Relaxed structures from a DFT study of interstitial H in amorphous Ga-Zn oxide (Ga:Zn = 1:1)

They can include metastable forms and reference structures, such as a clean host or a free molecule. Learned potentials proposed many of the starting structures, and made any amorphous part.

A periodic cell (Ga36HO90Zn36, charge -1), relaxed in HSE06:
163
Lattice="12.7133 0 0 0 12.7133 0 0 0 12.7133" pbc="T T T"
O 2.922 1.507 0.127
Zn 3.65 8.951 0.062
Zn 2.637 12.145 0.142
Ga 6.921 9.32 0.254
O 9.68 3.573 0.397
Ga 4.494 6.041 0.425
O 8.007 10.763 0.547
O 5.228 9.862 0.607
O 0.513 6.471 0.723
O 12.476 9.112 0.689
Ga 1.419 2.347 0.809
O 3.03 4.969 0.806
Zn 4.989 1.79 0.85
O 5.783 12.634 1.012
O 7.055 2.508 1.065
Zn 12.341 12.34 1.078
Ga 7.692 12.49 1.135
O 7.54 7.949 1.299
O 10.709 11.387 1.405
O 0.077 1.373 1.51
Ga 6.408 4.143 1.483
O 10.626 6.654 1.645
Zn 9.382 8.21 1.648
O 2.96 8.168 1.707
Zn 9.66 4.949 1.758
Zn 1.119 7.924 1.822
Ga 4.958 11.148 1.907
O 3.142 11.403 1.901
O 4.834 3.318 2.192
O 5.122 6.374 2.176
Ga 11.742 9.853 2.283
O 1.776 3.124 2.435
O 7.614 4.945 2.616
O 0.21 11.187 2.616
Ga 3.143 4.277 2.7
Zn 6.954 6.836 2.729
O 8.197 12.698 2.851
O 10.015 9.495 3.029
Ga 3.782 7.323 3.078
O 12.529 8.312 3.215
Zn 9.829 11.716 3.218
O 6.012 10.758 3.319
Ga 1.85 11.287 3.31
Zn 0.738 1.62 3.403
O 9.914 3.943 3.424
Ga 11.312 6.905 3.531
O 2.748 5.881 3.57
O 12.391 5.427 3.811
H 9.667 6.821 3.802
Ga 5.176 2.492 3.887
O 4.949 0.727 4.03
O 1.844 0.219 4.081
Ga 8.233 3.82 4.13
Zn 6.664 12.457 4.05
Ga 11.465 3.983 4.389
O 4.442 8.417 4.363
Zn 6.239 9.231 4.402
O 1.906 9.764 4.375
O 6.871 2.669 4.492
O 3.79 3.514 4.472
O 7.461 7.673 4.457
O 12.182 2.365 4.619
Zn 9.558 8.548 4.721
Zn 1.338 5.634 4.845
O 10.55 12.221 4.915
Zn 3.378 0.324 5.175
Zn 0.275 8.804 5.234
O 11.245 7.677 5.388
Ga 3.401 9.607 5.357
Zn 10.847 1.264 5.53
O 8.175 4.953 5.628
O 9.2 2.462 5.742
O 3.863 11.288 5.843
Ga 7.418 6.6 5.956
O 7.029 12.417 6.04
Ga 3.066 3.345 6.137
O 1.463 4.147 6.097
Zn 7.495 1.609 6.159
O 11.172 4.567 6.241
O 1.041 7.05 6.178
O 9.439 9.786 6.169
O 6.266 9.625 6.332
Zn 11.094 10.988 6.277
O 3.057 1.584 6.702
Ga 9.461 4.015 6.687
Zn 11.753 6.437 6.713
O 5.669 6.629 6.728
O 0.002 10.064 6.685
Zn 8.045 10.94 6.755
Zn 5.461 11.446 6.824
O 3.488 8.614 6.973
Zn 0.011 3.361 7.095
O 4.453 3.835 7.303
Ga 5.327 8.415 7.319
O 11.505 1.887 7.354
O 8.373 7.018 7.43
Ga 2.205 7.394 7.515
Zn 9.144 8.702 7.821
O 6.884 2.177 7.929
Ga 4.93 5.45 7.963
Zn 5.013 2.179 8.146
O 10.781 11.862 8.111
Zn 0.973 10.354 8.258
Zn 2.273 1.071 8.367
O 8.979 4.105 8.428
O 3.175 6.036 8.382
O 8.151 10.246 8.586
Ga 10.88 0.886 8.721
O 11.708 6.287 8.664
O 5.182 11.032 8.698
O 1.243 8.285 8.817
O 1.069 3.652 8.852
Zn 7.891 5.777 8.86
O 2.076 11.834 8.863
O 5.731 8.499 9.066
O 10.637 8.9 9.064
Ga 8.142 2.619 9.179
O 4.106 0.976 9.282
Ga 12.162 7.928 9.354
O 9.137 1.074 9.458
Ga 2.449 4.681 9.518
O 6.023 5.502 9.465
Ga 10.838 10.669 9.486
Ga 6.65 10.117 9.611
Ga 3.804 11.814 9.551
Ga 10.731 5.379 9.999
O 12.017 1.037 10.133
O 12.624 10.595 10.055
Ga 0.19 2.696 10.217
O 11.249 3.604 10.238
O 9.117 6.274 10.196
O 1.756 1.532 10.301
O 3.797 3.664 10.263
Zn 5.726 7.283 10.525
Zn 0.706 12.441 10.476
O 6.952 11.713 10.645
Zn 1.945 7.67 10.716
Ga 8.589 12.51 10.729
O 7.62 3.171 10.832
Ga 3.496 1.897 10.942
O 1.855 5.786 10.855
O 9.944 11.322 10.923
Zn 5.733 3.854 10.976
Zn 8.897 7.854 11.135
O 12.587 8.084 11.117
O 7.139 8.76 11.181
O 3.864 11.894 11.364
O 2.264 9.328 11.545
O 5.24 1.879 11.625
O 11.299 5.776 11.712
Zn 5.631 12.628 11.652
O 4.362 7.289 11.846
Ga 0.508 9.849 11.791
O 0.638 3.512 12.219
Zn 11.303 3.901 12.228
O 0.809 11.69 12.314
O 8.471 0.7 12.374
Ga 8.309 2.564 12.454
O 10.051 8.525 12.464
O 5.89 4.937 12.629
Ga 1.445 5.23 12.559
Ga 11.661 7.308 12.688
Zn 9.859 10.488 12.664

A periodic cell (Ga36HO90Zn36, charge -1), relaxed in r2SCAN:
163
Lattice="12.7133 0 0 0 12.7133 0 0 0 12.7133" pbc="T T T"
Zn 3.598 9.041 0.045
Ga 11.539 7.359 0.118
Zn 2.609 12.163 0.056
Ga 4.353 6.021 0.256
O 7.972 10.697 0.411
Ga 6.807 9.27 0.467
O 5.143 9.976 0.609
O 2.903 4.976 0.731
O 12.427 9.076 0.747
Zn 5.431 1.988 0.793
Ga 1.367 2.307 0.766
O 0.364 6.434 0.772
O 8.118 5.789 0.865
O 7.334 2.783 0.98
Zn 12.281 12.328 1.046
O 5.862 12.704 0.991
Ga 7.757 12.401 1.074
Ga 6.745 4.504 1.247
O 10.686 11.28 1.348
O 0.006 1.361 1.504
Zn 9.76 5.215 1.682
O 2.915 8.281 1.694
Zn 1.123 7.902 1.781
O 3.124 11.535 1.85
O 5.137 6.595 1.85
Zn 9.275 8.419 1.911
Ga 4.936 11.286 1.927
O 4.888 3.34 2.069
O 10.568 6.949 2.126
O 7.38 8.538 2.08
Ga 11.77 9.888 2.343
O 1.776 3.104 2.381
Ga 3.207 4.217 2.59
O 0.214 11.242 2.644
Zn 7.009 6.774 2.662
O 8.256 12.656 2.789
Ga 3.851 7.351 2.948
O 6.991 4.914 3.08
O 10.114 9.614 3.247
O 9.828 4.163 3.344
Ga 1.893 11.375 3.276
Zn 9.861 11.705 3.259
Zn 0.745 1.641 3.371
O 12.701 8.394 3.357
O 5.926 10.842 3.377
O 2.842 5.874 3.459
Ga 11.597 6.926 3.617
Ga 5.291 2.573 3.749
O 12.527 5.359 3.775
O 4.991 0.788 3.925
Zn 6.707 12.548 3.978
O 1.836 0.273 4.12
Ga 8.134 3.921 4.124
Zn 6.424 9.166 4.18
Ga 11.424 4.003 4.31
O 4.599 8.359 4.277
O 2.123 9.822 4.272
O 3.857 3.516 4.404
O 12.13 2.377 4.531
O 6.972 2.548 4.48
O 7.7 7.649 4.59
Zn 1.493 5.594 4.789
Zn 9.477 8.598 4.813
O 10.574 12.215 4.96
Zn 3.461 0.394 5.084
O 10.8 7.251 5.224
Zn 0.609 8.959 5.166
Ga 3.638 9.627 5.248
Zn 10.919 1.249 5.565
O 8.199 4.915 5.738
O 9.301 2.416 5.805
O 3.884 11.341 5.776
O 7.124 12.449 5.971
Zn 7.557 1.633 6.149
Ga 3.178 3.352 6.082
O 1.567 4.167 6.086
Ga 7.513 6.595 6.081
O 1.01 7.084 6.1
O 11.25 4.527 6.198
O 6.277 9.633 6.234
O 9.553 9.798 6.269
Zn 11.194 10.976 6.277
Zn 11.793 6.435 6.622
Zn 5.537 11.505 6.618
O 3.16 1.595 6.676
Ga 9.538 3.995 6.666
O 0.074 9.989 6.651
Zn 8.174 11.021 6.651
O 5.738 6.678 6.796
O 3.523 8.609 6.915
Zn 0.1 3.356 7.041
O 4.53 3.862 7.282
Ga 5.378 8.471 7.325
O 11.64 1.856 7.37
Ga 2.197 7.417 7.476
O 8.418 6.994 7.624
O 6.94 2.263 7.902
Zn 9.115 8.733 7.9
Ga 4.945 5.477 7.978
Zn 5.049 2.18 8.123
O 10.918 11.848 8.113
Zn 2.271 1.099 8.295
Zn 0.974 10.29 8.29
O 3.171 6.065 8.385
O 9.187 4.113 8.473
O 8.189 10.377 8.521
O 5.125 11.139 8.495
O 11.635 6.217 8.561
Ga 10.953 0.868 8.73
O 1.032 3.671 8.825
O 2.039 11.836 8.814
O 1.216 8.196 8.853
O 10.739 8.889 8.922
Zn 7.857 5.952 9.136
O 5.842 8.626 9.11
Ga 8.187 2.596 9.184
O 4.113 1.01 9.27
O 9.168 1.026 9.412
Ga 12.126 7.8 9.399
Ga 6.584 10.361 9.354
Ga 2.406 4.696 9.504
Ga 10.515 5.087 9.516
O 6.006 5.56 9.508
Ga 10.863 10.622 9.466
Ga 3.777 11.86 9.476
O 12.64 10.552 10.064
O 11.974 1.076 10.233
O 1.743 1.516 10.188
O 3.764 3.685 10.24
Ga 0.228 2.719 10.26
O 11.331 3.717 10.337
O 9.25 6.063 10.46
Zn 0.688 12.443 10.474
Zn 5.64 7.354 10.577
O 6.911 11.715 10.588
Zn 2.126 7.583 10.733
Ga 8.598 12.456 10.701
O 7.674 3.181 10.81
O 1.63 5.742 10.818
Ga 3.466 1.922 10.934
Zn 5.758 3.787 10.907
O 9.933 11.229 10.905
O 12.357 7.972 11.191
O 3.864 11.797 11.295
O 2.16 9.279 11.545
O 5.242 1.862 11.593
O 4.037 7.282 11.657
O 6.982 8.163 11.726
Zn 5.59 12.598 11.67
Ga 0.431 9.798 11.79
H 10.107 5.561 11.88
Zn 8.461 6.992 12.058
O 0.519 3.45 12.196
Zn 10.928 3.415 12.242
O 8.421 0.658 12.318
O 0.759 11.649 12.309
Ga 8.645 2.56 12.399
O 5.713 4.913 12.466
Ga 1.279 5.179 12.551
O 10.805 5.498 12.569
Zn 9.818 10.303 12.605
O 2.784 1.46 12.688
O 9.86 8.316 12.691

A periodic cell (Ga36HO90Zn36, charge -1), relaxed in HSE06:
163
Lattice="12.7133 0 0 0 12.7133 0 0 0 12.7133" pbc="T T T"
Ga 11.543 7.362 0.106
Zn 3.602 9.012 0.066
Zn 2.614 12.165 0.056
Ga 4.352 6.012 0.267
O 7.972 10.695 0.406
Ga 6.814 9.265 0.461
O 5.15 9.965 0.604
O 2.899 4.979 0.74
O 12.426 9.078 0.739
Zn 5.436 1.983 0.798
Ga 1.363 2.309 0.761
O 0.361 6.435 0.759
O 8.121 5.782 0.861
O 7.333 2.781 0.974
Zn 12.29 12.324 1.04
O 5.868 12.694 0.988
Ga 7.759 12.395 1.07
Ga 6.761 4.502 1.24
O 10.693 11.277 1.347
O 0.003 1.364 1.491
Zn 9.762 5.219 1.682
O 2.906 8.267 1.712
Zn 1.112 7.903 1.773
O 3.134 11.527 1.848
O 5.126 6.596 1.857
Zn 9.284 8.421 1.909
Ga 4.942 11.271 1.915
O 4.882 3.326 2.081
O 10.566 6.945 2.134
O 7.39 8.527 2.062
Ga 11.773 9.888 2.335
O 1.782 3.097 2.372
Ga 3.211 4.204 2.595
O 0.225 11.231 2.628
Zn 6.993 6.778 2.655
O 8.255 12.644 2.783
Ga 3.841 7.337 2.959
O 6.989 4.916 3.067
O 10.124 9.612 3.241
Ga 1.896 11.372 3.268
Zn 9.872 11.714 3.257
Zn 0.737 1.641 3.362
O 9.819 4.164 3.354
O 12.698 8.395 3.354
O 5.925 10.832 3.365
O 2.85 5.855 3.471
Ga 11.595 6.934 3.617
Ga 5.298 2.577 3.758
O 12.514 5.365 3.788
O 5.005 0.798 3.94
Zn 6.703 12.533 3.975
O 1.841 0.272 4.1
Ga 8.124 3.941 4.124
Zn 6.402 9.163 4.198
Ga 11.414 4.007 4.314
O 4.581 8.354 4.282
O 2.119 9.831 4.278
O 3.862 3.512 4.412
O 12.117 2.385 4.512
O 6.976 2.569 4.49
O 7.695 7.655 4.594
Zn 1.487 5.583 4.79
Zn 9.482 8.604 4.815
O 10.6 12.22 4.951
Zn 3.458 0.395 5.076
O 10.806 7.259 5.223
Zn 0.61 8.959 5.166
Ga 3.628 9.626 5.251
Zn 10.927 1.257 5.564
O 8.2 4.926 5.739
O 9.305 2.406 5.842
O 3.889 11.338 5.76
O 7.122 12.444 5.968
Zn 7.555 1.629 6.149
Ga 3.184 3.353 6.084
O 1.572 4.155 6.085
Ga 7.506 6.604 6.082
O 1.014 7.079 6.105
O 11.241 4.523 6.201
O 6.263 9.627 6.243
O 9.548 9.806 6.268
Zn 11.192 10.983 6.283
Zn 11.792 6.431 6.619
O 0.079 9.998 6.646
Zn 5.532 11.497 6.618
O 3.174 1.6 6.676
Ga 9.529 3.996 6.666
Zn 8.172 11.024 6.666
O 5.735 6.683 6.805
O 3.516 8.608 6.916
Zn 0.1 3.362 7.05
O 4.525 3.874 7.288
Ga 5.367 8.471 7.333
O 11.671 1.837 7.374
Ga 2.195 7.415 7.479
O 8.402 7.008 7.623
O 6.936 2.253 7.906
Zn 9.122 8.741 7.901
Ga 4.942 5.484 7.984
Zn 5.042 2.183 8.114
O 10.915 11.851 8.124
Zn 2.276 1.083 8.286
Zn 0.973 10.295 8.287
O 3.168 6.066 8.386
O 9.187 4.11 8.474
O 8.174 10.371 8.521
O 5.126 11.16 8.499
O 11.62 6.227 8.564
Ga 10.956 0.871 8.731
O 1.03 3.688 8.834
O 2.046 11.835 8.813
O 1.214 8.19 8.852
O 10.746 8.898 8.923
Zn 7.863 5.951 9.131
O 5.813 8.648 9.117
Ga 8.185 2.591 9.179
O 4.11 1.015 9.272
O 9.173 1.03 9.411
Ga 12.124 7.803 9.399
Ga 6.575 10.371 9.35
Ga 2.409 4.699 9.509
Ga 10.514 5.085 9.517
O 6.007 5.577 9.503
Ga 10.872 10.625 9.471
Ga 3.777 11.869 9.48
O 12.644 10.553 10.066
O 11.976 1.084 10.229
O 1.74 1.524 10.173
O 3.761 3.683 10.237
Ga 0.232 2.723 10.254
O 11.339 3.724 10.334
O 9.251 6.051 10.461
Zn 0.686 12.45 10.475
Zn 5.638 7.365 10.581
O 6.916 11.721 10.582
Zn 2.135 7.586 10.728
Ga 8.6 12.459 10.699
O 7.665 3.164 10.802
O 1.648 5.744 10.826
Ga 3.458 1.924 10.928
Zn 5.753 3.78 10.924
O 9.93 11.229 10.898
O 12.357 7.978 11.185
O 3.867 11.801 11.291
O 5.226 1.861 11.601
O 2.163 9.268 11.562
O 4.043 7.272 11.671
O 6.989 8.157 11.726
Zn 5.591 12.604 11.665
Ga 0.442 9.798 11.788
H 10.115 5.562 11.873
Zn 8.472 6.995 12.059
Zn 10.935 3.415 12.236
O 0.528 3.455 12.192
O 8.424 0.652 12.318
O 0.766 11.648 12.301
Ga 8.638 2.554 12.393
O 5.706 4.903 12.482
Ga 1.284 5.18 12.551
O 10.804 5.505 12.566
Zn 9.817 10.31 12.602
O 2.764 1.459 12.671
O 9.87 8.318 12.693

A periodic cell (Ga36O90Zn36), relaxed in r2SCAN:
162
Lattice="12.7133 0 0 0 12.7133 0 0 0 12.7133" pbc="T T T"
O 10.572 5.617 0.009
O 9.825 8.335 0.034
O 2.943 1.461 0.126
Zn 3.569 8.996 0.069
Zn 2.547 12.073 0.081
Ga 11.477 7.333 0.166
Ga 4.465 6.065 0.308
O 7.93 10.689 0.39
Ga 6.828 9.198 0.466
O 5.148 9.959 0.542
Ga 1.452 2.331 0.832
O 3.018 5.014 0.803
O 0.384 6.412 0.755
O 12.409 9.059 0.782
O 7.456 2.793 1.034
Zn 4.745 1.672 1.057
O 8.01 5.828 1.052
Ga 7.714 12.371 1.096
Zn 12.251 12.352 1.074
O 5.779 12.613 1.095
Ga 6.718 4.415 1.337
O 10.66 11.302 1.347
O 0.074 1.377 1.498
O 2.898 8.272 1.726
Zn 9.713 5.28 1.776
Zn 1.095 7.904 1.809
O 5.151 6.617 1.927
O 3.091 11.494 1.866
Zn 9.23 8.452 1.95
Ga 4.888 11.148 1.971
O 4.874 3.311 2.079
O 7.329 8.578 2.144
O 10.531 7.016 2.233
O 1.852 3.105 2.445
Ga 11.745 9.895 2.359
Ga 3.249 4.261 2.673
Zn 7.039 6.729 2.672
O 0.18 11.262 2.665
O 8.217 12.623 2.796
Ga 3.838 7.363 2.995
O 6.91 4.835 3.188
O 10.098 9.653 3.272
Ga 1.855 11.373 3.308
Zn 9.834 11.706 3.279
Zn 0.753 1.655 3.4
O 9.829 4.17 3.374
O 12.694 8.413 3.388
O 2.83 5.896 3.518
O 5.837 10.816 3.455
Ga 11.595 6.949 3.683
Ga 5.345 2.621 3.78
O 12.527 5.376 3.783
O 4.93 0.839 3.856
Zn 6.631 12.56 3.936
O 1.831 0.279 4.139
Ga 8.153 3.877 4.164
Zn 6.434 9.125 4.153
Ga 11.424 4.023 4.322
O 4.589 8.367 4.317
O 2.106 9.82 4.285
O 7.022 2.458 4.449
O 3.937 3.584 4.465
O 12.162 2.408 4.564
O 7.723 7.621 4.564
Zn 1.467 5.605 4.832
Zn 9.48 8.592 4.817
O 10.563 12.23 4.968
Zn 3.462 0.413 5.09
Zn 0.592 8.964 5.195
O 10.811 7.275 5.293
Ga 3.623 9.646 5.257
Zn 10.932 1.255 5.549
O 9.326 2.437 5.739
O 8.196 4.878 5.786
O 3.845 11.36 5.79
O 7.101 12.417 5.908
Ga 7.519 6.571 6.042
Zn 7.637 1.553 6.084
Ga 3.199 3.361 6.109
O 1.574 4.138 6.088
O 0.979 7.084 6.132
O 11.265 4.534 6.212
O 6.287 9.642 6.229
O 9.566 9.816 6.253
Zn 11.196 10.994 6.28
Zn 8.159 11.006 6.585
Zn 5.521 11.507 6.581
O 3.251 1.602 6.74
Ga 9.568 3.971 6.684
Zn 11.762 6.435 6.697
O 5.728 6.688 6.732
O 0.08 10.019 6.667
O 3.508 8.616 6.931
Zn 0.089 3.317 6.99
Ga 5.372 8.47 7.283
O 11.59 1.871 7.375
O 4.494 3.872 7.37
Ga 2.165 7.442 7.494
O 8.399 7.063 7.565
O 6.932 2.173 7.783
Ga 4.898 5.538 7.905
Zn 9.126 8.784 7.879
Zn 5.054 2.094 8.003
O 10.912 11.841 8.128
Zn 0.951 10.337 8.307
Zn 2.275 1.22 8.397
O 3.129 6.058 8.374
O 9.255 3.983 8.493
O 8.188 10.444 8.492
O 5.078 11.172 8.464
O 11.6 6.173 8.63
Ga 10.915 0.86 8.726
O 1.143 3.514 8.802
O 2.008 11.918 8.831
O 1.18 8.197 8.878
O 10.721 8.889 8.941
Ga 8.137 2.556 9.078
Zn 7.777 6.194 9.117
O 5.854 8.641 9.073
O 4.153 1.059 9.337
Ga 6.557 10.377 9.263
O 9.127 1.017 9.435
O 5.934 5.725 9.446
Ga 12.081 7.775 9.436
Ga 2.427 4.663 9.499
Ga 10.86 10.621 9.486
Ga 3.757 11.905 9.464
Ga 10.434 5.055 9.595
O 12.633 10.541 10.087
O 12.015 1.06 10.174
Ga 0.26 2.661 10.252
O 1.801 1.51 10.391
O 3.766 3.689 10.36
O 11.42 3.76 10.43
O 9.139 6.064 10.384
Zn 0.699 12.416 10.49
O 7.337 3.194 10.578
Zn 5.634 7.493 10.619
O 6.843 11.632 10.582
Zn 5.632 4.216 10.715
Zn 2.099 7.609 10.695
Ga 8.531 12.382 10.655
O 1.667 5.744 10.796
O 9.917 11.239 10.919
Ga 3.593 1.895 10.996
O 12.321 7.955 11.227
O 3.773 11.818 11.291
O 2.133 9.27 11.574
O 4.042 7.274 11.686
O 5.358 1.677 11.83
O 7.043 8.019 11.802
Ga 0.391 9.767 11.819
Zn 5.546 12.254 11.845
Ga 7.179 2.187 12.1
Zn 8.595 6.779 12.127
O 8.186 0.625 12.235
O 0.714 3.52 12.246
Zn 11.606 4.209 12.277
O 0.717 11.638 12.334
O 5.749 4.881 12.501
Ga 1.488 5.285 12.578
Zn 9.794 10.294 12.618
